Relaxed crystal structures

Pd3Pb (Pm-3m), relaxed in PBE:
{"group": "Pm-3m", "cell": {"a": 4.111}, "sites": [["Pd", "3c", 0, 0.5, 0.5], ["Pb", "1a", 0, 0, 0]]}

Pt3Si (Pm-3m), relaxed in PBE:
{"group": "Pm-3m", "cell": {"a": 3.911}, "sites": [["Pt", "3c", 0, 0.5, 0.5], ["Si", "1a", 0, 0, 0]]}

CrIr3 (Pm-3m), relaxed in PBE:
{"group": "Pm-3m", "cell": {"a": 3.819}, "sites": [["Ir", "3c", 0, 0.5, 0.5], ["Cr", "1a", 0, 0, 0]]}

CrIr3 (Pm-3m), no spin, relaxed in PBE:
{"group": "Pm-3m", "cell": {"a": 3.808}, "sites": [["Ir", "3c", 0, 0.5, 0.5], ["Cr", "1a", 0, 0, 0]]}

LiPt3 (Pm-3m), relaxed in PBE:
{"group": "Pm-3m", "cell": {"a": 3.88}, "sites": [["Pt", "3c", 0, 0.5, 0.5], ["Li", "1a", 0, 0, 0]]}

NaPt3 (Pm-3m), relaxed in PBE:
{"group": "Pm-3m", "cell": {"a": 3.986}, "sites": [["Pt", "3c", 0, 0.5, 0.5], ["Na", "1a", 0, 0, 0]]}
